Relaxed surfaces of V7In (I4/mmm)

Miller indices refer to the conventional cell with roughly a = 4.3 Å, c = 12.6 Å. A slab's termination, or an adsorbate's site, needn't be the most stable one. Unless it was free, the lattice is the bulk crystal's, which may come from another functional.

A (001) slab (2 In and 14 V atoms, net moment 1 μB), relaxed in r2SCAN with the first 8 atoms held:
16
Lattice="4.3359 0 0 0 4.3359 0 0 0 25.4594" pbc="T T F"
V 2.168 2.168 10.406
V 0 0 10.486
V 2.168 0 11.839
V 0 2.168 11.847
V 0 0 13.612
In 2.168 2.168 13.612
V 2.168 0 15.376
V 0 2.168 15.385
In 0 0 7.222
V 2.168 2.168 7.45
V 2.168 0 9.019
V 0 2.168 9.03
V 0 0 16.767
V 2.168 2.168 16.789
V 2.168 0 18.115
V 0 2.168 18.125

A (112) slab (8 In and 56 V atoms, net moment 1 μB), relaxed in r2SCAN:
64
Lattice="6.1319 0 0 0 14.0702 0 0 0 25.6328" pbc="T T F"
V 6.025 9.976 7.512
V 3.109 10.151 7.558
V 1.676 1.029 8.238
V 4.519 8.044 8.191
V 1.555 8.062 8.166
V 4.542 0.982 8.258
In 6.122 5.698 8.447
In 0.053 12.76 8.455
V 3.067 5.845 8.732
V 3.124 12.841 8.749
V 1.389 3.421 9.405
V 4.676 3.451 9.378
V 1.502 10.548 9.381
V 4.714 10.56 9.392
V 3.047 8.582 10.038
V 0.027 1.507 10.092
V 3.082 1.519 10.117
V 6.129 8.61 10.052
V 1.47 6.579 10.785
V 4.607 6.594 10.793
V 1.51 13.611 10.808
V 4.639 13.633 10.821
In 3.046 4.367 11.421
V 6.123 4.361 11.399
V 0.016 11.417 11.45
In 3.088 11.399 11.468
V 1.519 2.148 12.096
V 4.568 2.133 12.107
V 1.556 9.134 12.066
V 4.593 9.126 12.074
V 3.042 0.199 12.849
V 6.115 0.174 12.836
V 3.049 7.216 12.797
V 6.108 7.19 12.784
V 4.584 5.241 13.537
V 1.502 5.256 13.526
V 1.527 12.334 13.558
V 4.622 12.325 13.567
V 3.057 3.028 14.234
In 6.112 3.022 14.212
V 3.082 10.043 14.183
In 0.022 10.061 14.165
V 1.541 0.795 14.84
V 4.536 0.81 14.848
V 1.573 7.827 14.812
V 4.575 7.849 14.824
V 0.016 5.871 15.515
V 3.093 5.882 15.541
V 3.063 12.85 15.581
V 6.113 12.877 15.595
V 4.455 3.968 16.228
V 1.648 10.9 16.241
V 1.61 3.939 16.255
V 4.568 10.911 16.252
V 0.001 1.545 16.901
V 0.058 8.618 16.884
In 3.056 1.691 17.186
In 3.119 8.7 17.178
V 1.476 6.407 17.375
V 4.742 6.36 17.395
V 1.453 13.416 17.442
V 4.621 13.398 17.467
V 0.043 11.309 18.075
V 2.959 11.484 18.12

A (100) slab (6 In and 42 V atoms), relaxed in r2SCAN:
48
Lattice="4.3359 0 0 0 12.6637 0 0 0 25.3997" pbc="T T F"
In 0 6.354 7.043
V 0 3.063 7.341
V 0 9.382 7.337
V 0 0.011 7.387
V 2.168 1.783 7.368
V 2.168 10.868 7.375
V 2.168 4.63 7.499
V 2.168 8.031 7.53
V 2.168 3.188 9.438
V 0 4.651 9.407
V 2.168 6.318 9.429
V 0 8.044 9.42
V 0 10.904 9.45
In 2.168 0.011 9.515
V 0 1.747 9.458
V 2.168 9.491 9.462
V 0 0.022 11.611
V 2.168 1.809 11.638
V 0 3.174 11.594
V 2.168 4.592 11.609
In 0 6.345 11.622
V 2.168 8.105 11.608
V 0 9.539 11.614
V 2.168 10.909 11.637
In 2.168 0.013 13.776
V 0 1.773 13.791
V 2.168 3.207 13.784
V 0 4.577 13.762
V 2.168 6.354 13.788
V 0 8.141 13.761
V 2.168 9.506 13.804
V 0 10.924 13.789
V 0 3.159 15.937
V 2.168 4.572 15.949
In 0 6.342 15.884
V 2.168 8.079 15.941
V 2.168 1.711 15.979
V 0 9.52 15.961
V 2.168 10.982 15.992
V 0 12.65 15.97
V 0 1.699 17.869
V 0 10.961 17.9
V 0 4.536 18.023
V 2.168 6.342 18.012
V 0 8.114 18.031
V 2.168 3.05 18.062
V 2.168 9.394 18.058
In 2.168 0.022 18.355

A (114) slab (10 In and 70 V atoms), relaxed in r2SCAN:
80
Lattice="6.1319 0 0 0 17.6286 0 0 0 23.634" pbc="T T F"
In 0.022 2.218 7.115
In 3.088 11.032 7.115
V 3.104 2.208 7.511
V 3.04 6.592 7.506
V 6.068 6.551 7.492
V 4.458 8.625 7.505
V 1.622 8.705 7.511
V 0.038 11.022 7.511
V 3.002 15.365 7.492
V 6.106 15.406 7.506
V 1.392 17.439 7.505
V 4.688 17.519 7.511
V 1.58 4.497 7.643
V 4.646 13.311 7.643
V 4.565 4.476 7.651
V 1.499 13.291 7.651
V 4.645 6.516 9.515
V 1.536 6.554 9.503
V 1.579 15.33 9.515
V 4.602 15.368 9.503
V 0.015 4.438 9.619
V 3.063 4.425 9.601
V 3.076 8.807 9.627
V 6.129 13.239 9.601
V 3.081 13.253 9.619
V 0.01 17.622 9.627
In 3.052 0.03 9.701
V 1.483 2.314 9.671
V 4.639 2.311 9.683
In 6.118 8.844 9.701
V 1.573 11.125 9.683
V 4.549 11.128 9.671
V 1.566 4.334 11.691
V 4.586 4.33 11.67
V 1.521 13.145 11.67
V 4.632 13.148 11.691
V 3.056 2.29 11.836
V 6.122 2.258 11.798
V 0.008 6.681 11.817
In 3.081 6.681 11.817
V 3.056 11.073 11.798
V 6.122 11.104 11.836
In 0.015 15.496 11.817
V 3.074 15.496 11.817
V 4.632 0.215 11.943
V 1.566 9.029 11.943
V 1.521 0.218 11.964
V 4.586 9.033 11.964
In 6.118 4.518 13.933
In 3.052 13.333 13.933
V 3.081 0.11 14.015
V 6.129 0.124 14.033
V 1.573 2.238 13.951
V 4.549 2.235 13.963
V 3.076 4.556 14.007
V 0.015 8.925 14.015
V 3.063 8.938 14.033
V 1.483 11.049 13.963
V 4.639 11.052 13.951
V 0.01 13.37 14.007
V 1.536 6.809 14.131
V 4.645 6.847 14.119
V 4.602 15.623 14.131
V 1.579 15.661 14.119
V 1.499 0.072 15.983
V 4.646 0.052 15.991
V 1.58 8.866 15.991
V 4.565 8.887 15.983
V 0.038 2.341 16.123
V 1.622 4.658 16.123
V 4.458 4.738 16.129
V 3.04 6.771 16.128
V 6.068 6.812 16.142
V 3.104 11.155 16.123
V 4.688 13.473 16.123
V 1.392 13.553 16.129
V 3.002 15.626 16.142
V 6.106 15.585 16.128
In 3.088 2.331 16.519
In 0.022 11.145 16.519

A (111) slab (8 In and 56 V atoms, net moment 1 μB), relaxed in r2SCAN with the first 24 atoms held:
64
Lattice="6.1319 0 0 3.0659 13.0296 0 0 0 26.0642" pbc="T T F"
V 3.066 9.192 10.995
V 6.132 9.27 11.014
V 1.533 4.07 11.333
V 4.599 4.079 11.335
In 3.066 12.308 11.75
V 6.132 12.308 11.75
V 4.599 7.516 12.167
V 7.665 7.508 12.165
V 3.066 2.317 12.485
V 6.132 2.395 12.504
V 4.599 10.224 12.823
V 7.665 10.233 12.825
In 3.066 5.433 13.24
V 6.132 5.433 13.24
V 1.533 0.633 13.655
V 4.599 0.641 13.657
V 3.066 8.549 13.994
V 6.132 8.471 13.975
V 4.599 3.349 14.312
V 1.533 3.357 14.314
V 3.066 11.587 14.73
In 6.132 11.587 14.73
V 4.599 6.787 15.145
V 7.665 6.795 15.147
In 3.076 7.029 7.215
V 6.1 7.047 7.415
V 1.478 2.184 7.836
V 4.718 2.172 7.837
V 6.042 9.896 8.245
V 3.105 9.962 8.221
V 4.489 4.842 8.398
V 1.621 4.86 8.428
In 6.154 12.941 8.547
V 0.041 0.045 8.799
V 4.606 8.189 9.207
V 7.674 8.236 9.211
V 3.107 3.103 9.512
V 6.152 3.071 9.533
V 4.653 10.99 9.879
V 7.618 10.959 9.868
V 3.083 6.158 10.262
In 6.124 6.153 10.28
V 1.568 1.312 10.649
V 4.564 1.297 10.639
V 3.058 1.648 15.501
V 6.125 1.618 15.518
V 4.573 9.558 15.847
V 7.706 9.556 15.84
V 3.071 4.698 16.196
In 6.138 4.684 16.215
V 4.569 12.926 16.593
V 7.764 12.884 16.577
V 6.151 7.751 16.95
V 3.092 7.75 16.954
V 4.463 2.689 17.249
V 1.684 2.651 17.267
V 6.178 10.8 17.673
V 1.677 6.033 17.996
V 4.441 5.995 18.02
In 3.115 10.946 17.959
V 3.132 0.663 18.285
V 6.002 0.841 18.279
V 4.702 8.659 18.642
V 7.603 8.713 18.608

A (112) slab (8 In and 56 V atoms), relaxed in r2SCAN with the first 24 atoms held:
64
Lattice="6.1319 0 0 0 14.0702 0 0 0 24.8464" pbc="T T F"
V 1.533 2.256 10.826
V 4.599 2.264 10.83
V 1.533 9.291 10.826
V 4.599 9.299 10.83
V 0 0 11.437
In 3.066 0 11.437
V 0 7.035 11.437
In 3.066 7.035 11.437
V 1.533 4.779 12.047
V 4.599 4.771 12.044
V 1.533 11.814 12.047
V 4.599 11.806 12.044
V 0 2.813 12.799
V 3.066 2.886 12.834
V 0 9.848 12.799
V 3.066 9.921 12.834
V 1.533 0.928 13.589
V 4.599 0.92 13.585
V 1.533 7.963 13.589
V 4.599 7.955 13.585
In 0 5.699 14.196
V 3.066 5.699 14.196
In 0 12.734 14.196
V 3.066 12.734 14.196
V 6.03 5.608 7.492
V 6.03 12.643 7.492
V 3.138 5.743 7.551
V 3.138 12.778 7.551
V 1.606 3.7 8.161
V 4.52 3.663 8.181
V 1.606 10.735 8.161
V 4.52 10.698 8.181
In 0.034 1.37 8.479
In 0.034 8.405 8.479
V 3.098 1.45 8.745
V 3.098 8.485 8.745
V 1.494 6.168 9.354
V 4.7 6.203 9.363
V 1.494 13.203 9.354
V 4.7 13.238 9.363
V 3.063 4.229 10.048
V 6.126 4.237 10.043
V 3.063 11.264 10.048
V 6.126 11.272 10.043
V 1.572 3.473 14.825
V 4.578 3.492 14.839
V 1.572 10.508 14.825
V 4.578 10.527 14.839
V 0.028 1.518 15.561
V 3.111 1.511 15.565
V 3.111 8.546 15.565
V 0.028 8.553 15.561
V 1.642 6.566 16.24
V 1.642 13.601 16.24
V 4.481 6.624 16.255
V 4.481 13.659 16.255
V 0.031 4.21 16.874
V 0.031 11.245 16.874
In 3.096 4.335 17.171
In 3.096 11.371 17.171
V 1.516 1.957 17.427
V 4.728 1.998 17.409
V 1.516 8.993 17.427
V 4.728 9.033 17.409

A (101) slab (6 In and 42 V atoms), relaxed in r2SCAN with the first 20 atoms held:
48
Lattice="4.3359 0 0 0 13.3854 0 0 0 26.292" pbc="T T F"
V 2.168 4.313 10.808
V 0 11.006 10.808
In 0 5.99 11.382
In 2.168 12.683 11.382
V 0 0.967 11.954
V 2.168 7.66 11.954
V 2.168 2.331 12.421
V 0 9.024 12.421
V 0 3.619 12.862
V 2.168 10.312 12.862
V 2.168 5.288 13.433
V 0 11.981 13.433
V 2.168 0.273 14.007
V 0 6.966 14.007
V 0 1.553 14.446
V 2.168 8.246 14.446
V 2.168 2.909 14.91
V 0 9.601 14.91
In 0 4.586 15.484
In 2.168 11.279 15.484
In 2.168 0.52 7.292
In 0 7.213 7.292
V 0 2.257 8.028
V 2.168 8.95 8.028
V 2.168 3.674 8.337
V 0 10.367 8.337
V 0 4.89 8.854
V 2.168 11.583 8.854
V 2.168 6.65 9.319
V 0 13.343 9.319
V 2.168 1.641 9.864
V 0 8.334 9.864
V 0 2.932 10.349
V 2.168 9.625 10.349
V 2.168 6.215 16.048
V 0 12.907 16.048
V 2.168 0.88 16.584
V 0 7.573 16.584
V 0 2.279 17.104
V 2.168 8.972 17.104
V 2.168 3.862 17.364
V 0 10.555 17.364
V 0 5.412 18.122
V 2.168 12.105 18.122
V 0 -0.001 18.396
V 2.168 6.692 18.396
V 2.168 1.704 18.814
V 0 8.397 18.814

A (113) slab (10 In and 70 V atoms, net moment 1 μB), relaxed in r2SCAN with the first 32 atoms held:
80
Lattice="6.1319 0 0 3.0659 15.6515 0 0 0 26.5702" pbc="T T F"
V 3.066 0.727 11.001
V 6.132 0.792 11.048
V 4.599 14.376 11.441
V 7.665 14.383 11.446
V 3.066 12.048 11.645
In 6.132 12.048 11.645
V 4.599 9.72 11.848
V 7.665 9.713 11.843
V 3.066 7.652 12.241
V 6.132 7.717 12.288
V 1.533 5.65 12.682
V 4.599 5.657 12.687
In 3.066 3.321 12.885
V 6.132 3.321 12.885
V 1.533 0.993 13.089
V 4.599 0.986 13.084
V 3.066 14.577 13.482
V 6.132 14.642 13.529
V 4.599 12.582 13.927
V 7.665 12.575 13.922
In 3.066 10.246 14.125
V 6.132 10.246 14.125
V 4.599 7.911 14.324
V 7.665 7.918 14.329
V 6.132 5.851 14.722
V 3.066 5.915 14.769
V 4.599 3.848 15.162
V 1.533 3.855 15.167
V 3.066 1.52 15.366
In 6.132 1.52 15.366
V 4.599 14.836 15.564
V 7.665 14.843 15.569
V 2.962 11.325 7.52
In 3.072 7.002 7.639
V 6.204 11.46 7.602
V 4.645 9.343 7.839
V 7.59 9.301 7.852
V 6.152 7.041 8.037
V 1.626 4.725 8.327
V 4.449 4.651 8.326
V 3.036 2.615 8.625
V 6.063 2.582 8.618
V 1.59 0.552 9.043
In 3.111 13.881 8.975
V 4.571 0.542 9.053
V 6.183 13.914 9.23
V 4.557 11.548 9.449
V 7.759 11.592 9.462
V 3.058 9.535 9.776
V 6.114 9.514 9.776
V 1.554 7.418 10.167
V 4.542 7.406 10.161
V 3.07 5.108 10.412
In 6.115 5.145 10.468
V 1.528 2.847 10.609
V 4.628 2.818 10.625
V 3.063 12.783 15.995
V 6.147 12.773 15.975
V 4.641 10.731 16.373
V 7.668 10.693 16.4
In 6.123 8.411 16.542
V 3.082 8.443 16.605
V 1.577 6.15 16.854
V 4.572 6.154 16.869
V 3.107 4.082 17.218
V 6.154 4.084 17.217
V 1.618 2.05 17.541
V 4.485 2.092 17.548
V 3.104 15.272 17.748
V 4.571 13.009 17.943
V 7.71 13.002 17.957
In 6.156 15.35 18.01
V 3.033 10.921 18.379
V 6.063 10.979 18.381
V 7.77 8.809 18.684
V 4.46 8.891 18.685
V 6.171 6.492 18.978
V 1.516 4.19 19.134
V 4.735 4.202 19.13
In 3.1 6.533 19.356

A (101) slab (6 In and 42 V atoms, net moment 2 μB), relaxed in r2SCAN:
48
Lattice="4.3359 0 0 0 13.3854 0 0 0 26.8663" pbc="T T F"
In 2.168 12.616 7.335
V 2.168 7.511 8.014
V 0 0.916 8.086
V 2.168 2.209 8.357
V 0 9.077 8.351
V 0 3.679 8.846
V 2.168 10.259 8.864
V 0 12.027 9.337
V 2.168 5.202 9.372
V 0 6.851 9.752
V 2.168 0.297 9.935
V 2.168 8.177 10.276
V 0 1.638 10.39
V 0 9.634 10.726
V 2.168 2.965 10.871
In 2.168 11.306 11.405
In 0 4.609 11.456
V 2.168 6.247 11.963
V 0 12.978 11.968
V 0 7.596 12.374
V 2.168 0.956 12.46
V 2.168 8.884 12.789
V 0 2.258 12.918
V 0 10.584 13.391
V 2.168 3.907 13.496
V 0 5.573 14.048
V 2.168 12.29 13.996
V 0 0.172 14.501
V 2.168 6.862 14.469
V 0 8.217 14.824
V 2.168 1.519 14.914
In 2.168 9.879 15.371
In 0 3.178 15.525
V 0 11.486 16.008
V 2.168 4.854 16.088
V 2.168 12.831 16.54
V 0 6.272 16.558
V 0 0.772 17.01
V 2.168 7.634 17.074
V 0 9.196 17.281
V 2.168 2.497 17.586
V 0 4.213 18.091
V 2.168 10.661 18.055
V 2.168 5.411 18.441
V 0 11.921 18.396
V 0 7.136 18.774
V 2.168 0.079 18.872
In 0 1.854 19.598

A (102) slab (6 In and 42 V atoms, net moment 12.8 μB), relaxed in r2SCAN:
48
Lattice="4.3359 0 0 0 15.3483 0 0 0 25.0875" pbc="T T F"
V 0 7.479 7.499
V 0 15.204 7.471
In 0 12.374 8.013
V 2.168 1.146 8.209
V 2.168 8.83 8.235
V 0 4.972 8.289
V 0 9.835 9.015
V 2.168 13.992 9.048
V 0 2.11 9.116
V 2.168 6.408 9.05
In 2.168 3.706 9.741
V 2.168 11.363 9.843
V 0 7.511 9.87
V 0 15.152 9.863
V 2.168 1.039 10.652
V 2.168 8.708 10.688
V 0 12.798 10.844
V 0 5.127 10.853
V 2.168 13.927 11.648
V 0 2.469 11.663
V 2.168 6.331 11.67
In 0 10.149 11.713
V 0 15.116 12.422
V 0 7.477 12.488
V 2.168 3.898 12.582
V 2.168 11.598 12.66
In 2.168 1.222 13.395
V 0 5.028 13.397
V 2.168 8.884 13.422
V 0 12.778 13.472
V 2.168 6.237 14.21
V 2.168 13.91 14.261
V 0 2.655 14.393
V 0 10.308 14.443
V 2.168 3.854 15.198
V 2.168 11.548 15.247
V 0 0.037 15.284
In 0 7.644 15.326
V 0 4.952 16.003
V 2.168 9.23 15.953
V 2.168 1.506 16.132
V 0 12.647 16.082
V 0 2.5 16.813
V 2.168 6.393 16.781
V 0 10.168 16.888
In 2.168 14.269 17.058
V 2.168 3.911 17.572
V 2.168 11.472 17.64

A (113) slab (10 In and 70 V atoms), relaxed in r2SCAN:
80
Lattice="6.1319 0 0 3.0659 15.6515 0 0 0 26.9162" pbc="T T F"
In 6.151 8.852 7.601
V 3.188 13.437 7.561
V 4.599 11.217 7.867
V 7.752 11.195 7.857
V 3.11 8.9 7.985
V 1.374 6.483 8.283
V 4.707 6.566 8.293
V 2.996 4.384 8.579
V 6.082 4.43 8.605
In 3.046 0.01 8.828
V 1.483 2.346 9.03
V 4.643 2.337 9.009
V 0.023 0.088 9.207
V 4.735 13.329 9.398
V 7.588 13.379 9.401
V 3.087 11.337 9.737
V 6.154 11.307 9.776
V 4.622 9.213 10.115
V 7.63 9.223 10.092
V 6.13 6.931 10.365
In 3.042 6.955 10.428
V 1.56 4.638 10.594
V 4.585 4.667 10.571
V 3.059 2.592 10.99
V 6.114 2.576 10.98
V 4.537 0.506 11.337
V 1.553 0.532 11.362
V 6.121 13.843 11.581
In 3.079 13.85 11.601
V 4.575 11.502 11.837
V 7.685 11.513 11.827
V 3.056 9.502 12.208
V 6.114 9.457 12.185
V 4.599 7.44 12.636
V 1.505 7.457 12.648
In 6.128 5.113 12.846
V 3.059 5.127 12.855
V 4.582 2.781 13.046
V 1.525 2.785 13.056
V 3.037 0.735 13.444
V 6.103 0.784 13.472
V 4.582 14.39 13.87
V 7.658 14.387 13.861
V 3.06 12.045 14.062
In 6.128 12.059 14.071
V 4.599 9.731 14.281
V 7.638 9.715 14.27
V 3.056 7.669 14.709
V 6.114 7.714 14.733
V 1.553 5.658 15.09
V 4.576 5.67 15.08
In 3.079 3.322 15.315
V 6.121 3.328 15.335
V 1.471 1.013 15.58
V 4.619 0.988 15.554
V 3.06 14.58 15.927
V 6.114 14.595 15.936
V 4.586 12.505 16.346
V 7.692 12.534 16.323
In 3.044 10.216 16.489
V 6.131 10.241 16.553
V 7.631 7.949 16.826
V 4.624 7.958 16.803
V 6.156 5.864 17.142
V 3.087 5.834 17.179
V 1.458 3.791 17.517
V 4.735 3.842 17.518
V 3.089 1.431 17.71
V 4.644 14.835 17.907
V 7.615 14.826 17.887
In 6.112 1.51 18.089
V 6.082 12.743 18.312
V 2.997 12.788 18.338
V 4.709 10.606 18.625
V 7.507 10.689 18.634
V 3.112 8.272 18.932
V 4.6 5.954 19.048
V 1.624 5.976 19.061
In 6.153 8.32 19.317
V 3.192 3.734 19.356

A (110) slab (8 In and 56 V atoms), relaxed in r2SCAN with the first 32 atoms held:
64
Lattice="6.1319 0 0 0 12.6637 0 0 0 25.2908" pbc="T T F"
In 0 0 10.346
V 3.066 0 10.346
V 3.066 3.126 10.346
V 0 3.206 10.346
V 0 6.332 10.346
In 3.066 6.332 10.346
V 0 9.458 10.346
V 3.066 9.538 10.346
V 1.533 1.764 11.879
V 4.599 1.773 11.879
V 1.533 4.567 11.879
V 4.599 4.559 11.879
V 1.533 8.105 11.879
V 4.599 8.096 11.879
V 1.533 10.891 11.879
V 4.599 10.899 11.879
V 0 0 13.412
In 3.066 0 13.412
V 0 3.126 13.412
V 3.066 3.206 13.412
In 0 6.332 13.412
V 3.066 6.332 13.412
V 0 9.538 13.412
V 3.066 9.458 13.412
V 1.533 1.773 14.945
V 4.599 1.764 14.945
V 1.533 4.559 14.945
V 4.599 4.567 14.945
V 1.533 8.096 14.945
V 4.599 8.105 14.945
V 1.533 10.899 14.945
V 4.599 10.891 14.945
In 3.066 0 7.225
In 0 6.332 7.225
V 0 0 7.412
V 3.066 6.332 7.412
V 3.105 3.119 7.46
V 6.092 3.213 7.46
V 0.039 9.451 7.46
V 3.026 9.545 7.46
V 1.548 1.748 8.828
V 4.555 1.742 8.836
V 1.518 4.584 8.828
V 4.642 4.59 8.836
V 1.489 8.074 8.836
V 4.614 8.079 8.828
V 1.577 10.922 8.836
V 4.584 10.916 8.828
In 0 0 16.488
V 3.066 0 16.467
V 3.067 3.174 16.482
V 6.131 3.158 16.482
V 0 6.332 16.467
In 3.066 6.332 16.488
V 0.001 9.506 16.482
V 3.065 9.49 16.482
V 1.677 1.746 17.859
V 4.432 1.737 17.897
V 1.389 4.586 17.859
V 4.765 4.594 17.897
V 1.367 8.069 17.897
V 4.743 8.077 17.859
V 1.699 10.926 17.897
V 4.454 10.918 17.859

A (103) slab (8 In and 56 V atoms, net moment 5.1 μB), relaxed in r2SCAN:
64
Lattice="4.3359 0 0 0 18.154 0 0 0 27.1484" pbc="T T F"
V 2.168 2.738 7.531
V 0 11.852 7.496
V 0 9.27 7.909
V 0 3.969 8.39
V 2.168 13.043 8.48
V 2.168 10.504 8.838
V 0 1.394 8.894
In 2.168 7.655 8.904
In 0 16.689 8.931
V 2.168 4.88 9.334
V 0 13.97 9.422
V 2.168 2.421 9.829
V 0 11.496 9.826
V 2.168 18.037 10.263
V 0 8.978 10.356
V 0 6.277 10.498
V 2.168 15.294 10.546
V 0 3.472 10.792
V 2.168 12.534 10.854
V 0 0.911 11.315
V 2.168 10.029 11.377
V 2.168 7.475 11.787
V 0 16.523 11.8
In 2.168 4.684 12.077
In 0 13.756 12.139
V 2.168 1.894 12.306
V 0 10.99 12.351
V 0 8.411 12.813
V 2.168 17.473 12.791
V 0 5.909 13.304
V 2.168 14.972 13.364
V 0 3.107 13.563
V 2.168 12.188 13.608
V 0 0.323 13.793
V 2.168 9.407 13.826
V 2.168 6.901 14.364
V 0 15.982 14.393
V 2.168 4.34 14.811
V 0 13.411 14.859
In 2.168 1.556 15.042
In 0 10.61 15.082
V 0 7.831 15.373
V 2.168 16.942 15.373
V 0 5.281 15.778
V 2.168 14.37 15.861
V 0 2.773 16.279
V 2.168 11.809 16.324
V 0 0.039 16.665
V 2.168 9.086 16.671
V 2.168 6.305 16.802
V 0 15.374 16.912
V 2.168 3.79 17.321
V 0 12.849 17.316
V 2.168 1.305 17.799
V 0 10.384 17.843
In 0 7.625 18.228
In 2.168 16.725 18.191
V 0 4.791 18.311
V 2.168 13.872 18.254
V 0 2.21 18.637
V 2.168 11.25 18.723
V 2.168 6.006 19.264
V 0 12.56 19.606
V 2.168 3.462 19.651

A (111) slab (8 In and 56 V atoms, net moment 0.1 μB), relaxed in r2SCAN with the first 24 atoms held:
64
Lattice="6.1319 0 0 3.0659 13.0296 0 0 0 26.8186" pbc="T T F"
V 4.599 6.787 11.429
V 7.665 6.795 11.431
V 6.132 1.595 11.75
V 3.066 1.673 11.769
V 4.599 9.511 12.089
V 7.665 9.503 12.087
V 3.066 4.711 12.504
In 6.132 4.711 12.504
V 4.599 12.949 12.921
V 7.665 12.941 12.919
V 3.066 7.749 13.24
V 6.132 7.827 13.259
V 1.533 2.627 13.577
V 4.599 2.636 13.579
In 3.066 10.865 13.994
V 6.132 10.865 13.994
V 1.533 6.065 14.409
V 4.599 6.074 14.411
V 3.066 0.874 14.73
V 6.132 0.952 14.748
V 4.599 8.781 15.067
V 7.665 8.79 15.069
In 3.066 3.99 15.484
V 6.132 3.99 15.484
V 2.986 9.412 7.462
V 6.164 9.377 7.466
In 3.071 12.441 7.961
V 6.129 12.397 8.178
V 4.636 7.611 8.543
V 7.619 7.61 8.57
V 2.99 2.269 8.995
V 6.165 2.381 9.004
V 4.575 10.342 9.129
V 7.75 10.331 9.178
In 3.087 5.355 9.355
V 6.164 5.491 9.563
V 1.545 0.602 9.951
V 4.613 0.637 9.966
V 6.114 8.544 10.256
V 3.071 8.578 10.259
V 4.563 3.343 10.617
V 1.574 3.377 10.623
V 3.077 11.62 11.047
In 6.137 11.598 11.048
V 4.618 12.168 15.88
V 7.664 12.164 15.88
V 3.071 7.076 16.22
V 6.146 7.067 16.242
V 1.523 1.941 16.575
V 4.627 1.923 16.566
V 3.081 10.102 16.952
In 6.138 10.098 16.981
V 4.67 5.327 17.314
V 1.417 5.372 17.309
V 0.036 0.14 17.672
V 3.097 0.133 17.695
V 4.465 8.084 17.931
V 7.86 8.104 17.948
V 3.085 3.101 18.401
In 6.154 3.307 18.639
V 7.856 11.422 18.707
V 4.452 11.441 18.757
V 1.635 1.043 19.364
V 4.586 1.023 19.388

A (104) slab (8 In and 56 V atoms, net moment 0.9 μB), relaxed in r2SCAN with the first 24 atoms held:
64
Lattice="4.3359 0 0 0 21.4748 0 0 0 27.191" pbc="T T F"
V 0 0.943 12.247
V 0 11.675 12.24
In 0 3.734 12.394
V 0 9.126 12.426
V 0 14.471 12.394
V 0 19.816 12.361
V 0 6.53 12.547
V 0 17.263 12.54
V 2.168 9.929 13.526
V 2.168 20.662 13.519
V 2.168 7.328 13.64
V 2.168 1.983 13.672
In 2.168 12.72 13.672
V 2.168 18.113 13.705
V 2.168 4.774 13.819
V 2.168 15.517 13.826
V 0 8.173 14.797
V 0 18.916 14.804
V 0 16.315 14.918
In 0 0.232 14.951
V 0 5.625 14.983
V 0 10.97 14.951
V 0 3.029 15.104
V 0 13.761 15.097
V 0 2.444 7.559
V 0 21.285 7.721
In 2.168 19.542 8.511
V 2.168 0.921 8.719
V 2.168 3.475 8.69
V 2.168 11.449 8.824
V 2.168 8.829 8.91
V 0 4.288 9.714
In 0 7.095 9.7
V 0 1.789 9.833
V 0 18.017 9.929
V 0 9.934 9.976
V 0 12.494 9.964
V 0 20.677 10.026
V 2.168 2.691 10.968
V 2.168 13.305 11.012
In 2.168 16.123 10.984
V 2.168 5.515 11.077
V 2.168 10.788 11.098
V 2.168 0.119 11.177
V 2.168 8.22 11.287
V 2.168 18.946 11.259
V 2.168 6.446 16.06
V 2.168 17.174 16.122
V 2.168 3.866 16.194
V 2.168 14.62 16.202
V 2.168 1.28 16.324
In 2.168 9.321 16.277
V 2.168 12.072 16.349
V 2.168 20.002 16.314
V 0 4.735 17.299
V 0 12.819 17.341
V 0 15.499 17.264
V 0 2.175 17.458
In 0 18.33 17.578
V 0 21.091 17.645
V 2.168 13.965 18.424
V 2.168 3.057 18.484
V 2.168 0.403 18.595
V 0 1.542 19.689

A (105) slab (10 In and 70 V atoms, net moment 4.6 μB), relaxed in r2SCAN:
80
Lattice="4.3359 0 0 0 25.1071 0 0 0 25.4948" pbc="T T F"
In 2.168 23.067 7.321
V 2.168 0.756 7.766
V 2.168 3.354 7.873
V 0 13.077 7.978
V 2.168 5.799 8.074
V 0 15.663 8.069
V 0 18.181 8.139
V 0 21.496 8.54
V 2.168 8.954 8.595
V 0 24.153 8.751
V 0 1.627 8.969
V 0 4.298 9.034
V 2.168 11.534 9.037
V 2.168 14.091 9.074
V 2.168 16.724 9.122
In 0 7.073 9.293
In 2.168 19.5 9.309
V 0 9.804 9.946
V 2.168 22.207 9.928
V 2.168 24.884 9.981
V 2.168 2.364 10.065
V 0 12.328 10.239
V 0 14.819 10.298
V 2.168 5.121 10.441
V 0 17.576 10.523
V 2.168 7.832 10.989
V 0 20.254 10.983
V 0 22.937 11.031
V 0 0.462 11.203
V 2.168 10.391 11.206
V 2.168 12.989 11.428
In 0 3.235 11.569
In 2.168 15.747 11.717
V 0 5.998 11.991
V 2.168 18.502 12.043
V 2.168 21.08 12.204
V 0 8.538 12.278
V 2.168 23.627 12.306
V 0 11.076 12.492
V 2.168 1.313 12.675
V 0 13.871 12.845
V 2.168 4.118 13.046
V 2.168 6.626 13.247
V 0 16.644 13.197
V 0 19.176 13.271
V 0 21.767 13.42
V 2.168 9.19 13.506
In 0 24.541 13.767
In 2.168 11.957 13.968
V 0 2.195 14.095
V 0 4.779 14.304
V 2.168 14.742 14.276
V 2.168 17.356 14.413
V 0 7.364 14.509
V 2.168 19.983 14.503
V 2.168 22.7 14.955
V 0 10.065 15.068
V 2.168 0.36 15.196
V 2.168 2.876 15.283
V 0 12.853 15.453
V 0 15.458 15.512
V 0 18.099 15.54
V 2.168 5.375 15.577
In 0 20.808 16.147
In 2.168 8.127 16.179
V 0 23.585 16.368
V 0 1.096 16.453
V 0 3.645 16.483
V 2.168 10.91 16.513
V 2.168 13.613 16.547
V 2.168 16.195 16.75
V 0 6.323 16.849
V 2.168 18.945 16.978
V 2.168 22.091 17.322
V 0 9.376 17.407
V 2.168 24.644 17.415
V 2.168 2.092 17.561
V 0 11.885 17.654
V 0 14.502 17.734
In 0 17.301 18.184
